Relaxed point defects in ScPtAl2 (Cmcm)

Each is one defect in a periodic cell, named by the atoms that it adds and removes. Nearby atoms may have rearranged, and its site needn't be the most stable one. Unless it was free, the lattice is the bulk crystal's, which may come from another functional.

One Al vacancy (Al23Pt12Sc12), relaxed in r2SCAN:
47
Lattice="0 9.7486 0 6.2498 -4.8743 -6.8128 -6.2498 4.8743 -6.8128" pbc="T T T"
Sc 0 0.799 -12.018
Pt 0 7.757 -11.933
Al 2.084 -1.349 -10.567
Al 0 3.503 -10.632
Al -2.084 8.4 -10.567
Al 2.051 1.373 -9.866
Al 0 6.261 -9.89
Al -2.051 11.121 -9.866
Sc 4.217 -0.734 -8.486
Pt 4.16 2.016 -8.529
Pt 0 2.068 -8.491
Sc -2.074 4.175 -8.526
Sc 2.074 4.175 -8.526
Pt -2.067 6.925 -8.532
Pt 2.067 6.925 -8.532
Sc -4.217 9.015 -8.486
Sc 0 9.065 -8.506
Pt -4.16 11.764 -8.529
Al 2.094 1.377 -7.15
Al 0 6.257 -7.16
Al -2.094 11.126 -7.15
Al -4.116 6.242 -7.145
Al 4.116 6.242 -7.145
Al 2.085 -1.352 -6.475
Al -4.141 3.51 -6.475
Al 4.141 3.51 -6.475
Al -2.085 8.397 -6.475
Al 0 3.531 -6.445
Sc 0 0.704 -5.176
Pt 4.142 -2.045 -5.094
Sc 4.16 0.698 -5.075
Pt -2.075 2.839 -5.088
Pt 2.075 2.839 -5.088
Sc -2.068 5.586 -5.086
Sc 2.068 5.586 -5.086
Pt -4.142 7.704 -5.094
Pt 0 7.718 -5.102
Sc -4.16 10.447 -5.075
Al 2.076 -1.349 -3.739
Al 0 3.481 -3.705
Al -2.076 8.399 -3.739
Al 2.065 1.395 -3.036
Al 0 6.234 -3.049
Al -2.065 11.143 -3.036
Sc 0 9.111 -1.681
Pt 0 2.058 -1.568
Al 0 6.376 -0.357
